Relaxed surfaces of Zr4PtSi4 (C2/m)

Miller indices refer to the conventional cell with roughly a = 10.0 Å, b = 3.9 Å, c = 16.6 Å, beta = 105.6°. A slab's termination, or an adsorbate's site, needn't be the most stable one. Unless it was free, the lattice is the bulk crystal's, which may come from another functional.

A (20-1) slab (6 Pt, 24 Si and 24 Zr atoms), relaxed in r2SCAN:
54
Lattice="3.8928 0 0 1.9464 16.0374 0 0 0 28.5493" pbc="T T F"
Zr 1.946 9.531 7.539
Si 3.893 7.635 7.633
Zr 1.946 13.284 7.968
Zr 3.893 0.923 8.126
Zr 3.893 4.668 8.169
Si 3.893 11.387 8.206
Si 3.893 15.109 8.213
Si 1.946 2.799 8.476
Pt 1.946 6.672 8.633
Pt 3.893 9.317 9.581
Si 3.893 13.21 9.998
Si 1.946 0.879 10.144
Si 1.946 4.616 10.197
Zr 1.946 11.364 10.558
Si 1.946 8.481 10.674
Zr 1.946 15.047 10.672
Zr 3.893 2.745 10.794
Zr 3.893 6.413 10.869
Zr 3.893 9.464 12.511
Si 1.946 7.386 12.779
Zr 3.893 13.079 12.765
Zr 1.946 0.78 12.897
Zr 1.946 4.494 12.966
Si 1.946 11.197 13.352
Si 1.946 14.936 13.443
Si 3.893 2.632 13.568
Pt 3.893 6.538 13.85
Pt 1.946 9.118 14.699
Si 1.946 13.025 14.982
Si 3.893 0.72 15.107
Si 3.893 4.459 15.197
Zr 3.893 11.163 15.583
Zr 3.893 14.876 15.652
Zr 1.946 2.578 15.785
Si 3.893 8.27 15.77
Zr 1.946 6.192 16.038
Zr 1.946 9.243 17.68
Zr 1.946 12.911 17.755
Zr 3.893 0.609 17.877
Si 3.893 7.175 17.875
Zr 3.893 4.292 17.992
Si 3.893 11.04 18.352
Si 3.893 14.778 18.405
Si 1.946 2.446 18.551
Pt 1.946 6.34 18.968
Pt 3.893 8.984 19.916
Si 3.893 12.857 20.074
Si 1.946 0.547 20.336
Si 1.946 4.269 20.343
Zr 1.946 10.988 20.381
Zr 1.946 14.733 20.423
Zr 3.893 2.372 20.581
Si 1.946 8.021 20.917
Zr 3.893 6.125 21.01

A (114) slab (10 Pt, 40 Si and 40 Zr atoms), relaxed in r2SCAN:
90
Lattice="5.3925 0 0 1.497 22.7287 0 0 0 26.4937" pbc="T T F"
Si 1.48 4.943 7.351
Si 2.69 10.19 7.55
Zr 2.619 7.493 7.744
Pt 5.294 3.127 7.768
Si 4.099 15.306 7.763
Si 5.501 20.444 7.777
Zr 5.276 0.24 8.022
Zr 3.976 12.627 8.031
Pt 5.316 6.721 8.187
Zr 5.376 17.771 8.173
Zr 2.603 2.37 8.423
Si 3.662 4.962 8.363
Zr 5.282 9.526 8.359
Si 1.224 11.949 8.351
Si 2.634 17.085 8.535
Si 4.064 22.278 8.523
Zr 1.306 14.679 8.596
Zr 2.709 19.847 8.678
Si 0.215 2.273 9.925
Si 1.299 7.672 10.057
Zr 1.28 4.934 10.222
Zr 2.614 10.077 10.349
Si 2.642 12.827 10.325
Pt 3.859 0.668 10.457
Si 4.048 17.994 10.473
Zr 4 15.24 10.565
Zr 5.433 20.401 10.584
Pt 3.981 4.068 10.684
Zr 3.903 6.98 10.724
Si 5.218 9.396 11.043
Zr 5.297 12.152 10.97
Zr 2.698 22.492 10.993
Si 2.237 2.457 11.207
Zr 1.301 17.332 11.166
Si 1.21 14.565 11.278
Si 2.641 19.758 11.381
Si 5.264 5.097 12.56
Si 5.722 22.382 12.602
Zr 5.258 2.37 12.764
Zr 1.218 7.51 12.801
Si 1.305 10.282 12.778
Si 2.702 15.464 12.995
Zr 2.623 12.697 13.055
Pt 3.939 20.872 13.141
Zr 4.043 17.862 13.218
Zr 2.483 4.426 13.276
Pt 2.587 1.417 13.353
Zr 3.903 9.591 13.439
Si 3.824 6.825 13.499
Si 5.221 12.006 13.716
Zr 5.308 14.778 13.692
Zr 6.66 19.918 13.73
Si 1.262 17.192 13.933
Si 2.301 22.635 13.891
Si 3.885 2.53 15.112
Si 5.316 7.723 15.216
Zr 5.225 4.956 15.328
Si 4.289 19.831 15.287
Zr 1.229 10.136 15.523
Si 1.308 12.892 15.451
Zr 5.325 22.525 15.501
Zr 2.623 15.308 15.77
Pt 2.544 18.221 15.809
Zr 1.093 1.887 15.91
Zr 2.525 7.048 15.929
Si 2.478 4.295 16.021
Pt 2.667 21.621 16.036
Zr 3.912 12.211 16.145
Si 3.883 9.462 16.169
Zr 5.246 17.354 16.272
Si 5.227 14.616 16.437
Si 6.311 20.015 16.569
Zr 3.816 2.441 17.815
Zr 5.219 7.609 17.898
Si 2.462 0.01 17.971
Si 3.892 5.203 17.959
Si 5.302 10.339 18.142
Zr 1.244 12.762 18.135
Si 2.864 17.326 18.131
Zr 3.923 19.918 18.071
Zr 1.15 4.517 18.321
Pt 1.21 15.568 18.306
Zr 2.55 9.661 18.463
Zr 6.643 22.049 18.471
Si 1.025 1.845 18.717
Si 2.427 6.982 18.731
Zr 3.907 14.796 18.75
Pt 6.624 19.161 18.725
Si 3.836 12.098 18.944
Si 5.046 17.345 19.143

A (001) slab (2 Pt, 8 Si and 8 Zr atoms), relaxed in r2SCAN:
18
Lattice="3.8928 0 0 1.9464 5.029 0 0 0 30.0371" pbc="T T F"
Si 3.893 3.8 7.676
Zr 1.946 1.975 8.431
Pt 1.946 4.894 8.389
Si 3.893 1.334 10.313
Zr 3.893 4.11 10.486
Zr 1.946 2.034 12.198
Si 1.946 4.828 12.252
Si 3.893 1.396 14.078
Zr 3.893 4.185 14.114
Zr 1.946 2.06 15.923
Si 1.946 4.848 15.959
Si 3.893 1.417 17.785
Zr 3.893 4.211 17.839
Zr 1.946 2.134 19.552
Si 1.946 4.91 19.724
Pt 3.893 1.35 21.648
Zr 3.893 4.269 21.606
Si 1.946 2.445 22.361

A (10-1) slab (6 Pt, 24 Si and 24 Zr atoms), relaxed in r2SCAN:
54
Lattice="3.8928 0 0 0 16.9882 0 0 0 29.0591" pbc="T T F"
Si 1.946 9.608 7.612
Zr 0 11.521 7.745
Pt 1.946 7.264 8.143
Zr 1.946 4.062 8.526
Si 0 5.989 8.623
Si 1.946 13.164 8.652
Zr 0 14.986 9.033
Zr 0 8.884 9.589
Si 1.946 10.841 9.689
Si 1.946 16.665 9.895
Zr 0 1.62 10.04
Si 0 4.38 10.403
Zr 1.946 6.42 10.833
Zr 0 12.367 10.885
Si 1.946 14.327 10.942
Pt 1.946 3.326 11.462
Si 1.946 0.866 12.055
Zr 0 15.874 12.133
Si 0 7.822 12.196
Zr 1.946 9.809 12.238
Pt 0 5.402 12.756
Zr 0 2.243 13.369
Si 0 11.372 13.467
Zr 1.946 13.346 13.52
Si 1.946 4.347 13.712
Zr 1.946 7.11 14.338
Si 0 9.066 14.32
Si 0 14.899 14.739
Zr 1.946 16.855 14.721
Si 1.946 2.63 15.347
Zr 1.946 10.619 15.54
Si 0 12.593 15.593
Zr 0 4.734 15.691
Pt 0 1.574 16.303
Zr 1.946 14.156 16.821
Zr 0 8.091 16.926
Si 0 16.143 16.863
Si 1.946 6.111 17.004
Pt 1.946 3.65 17.597
Si 1.946 9.638 18.117
Zr 1.946 0.556 18.226
Zr 0 11.597 18.174
Si 0 2.597 18.656
Zr 0 5.357 19.02
Si 1.946 7.3 19.164
Si 1.946 13.124 19.37
Zr 0 15.081 19.47
Zr 0 8.979 20.027
Si 0 0.988 20.436
Si 1.946 10.801 20.407
Zr 1.946 2.914 20.533
Pt 1.946 16.701 20.916
Zr 0 12.444 21.314
Si 1.946 14.357 21.447
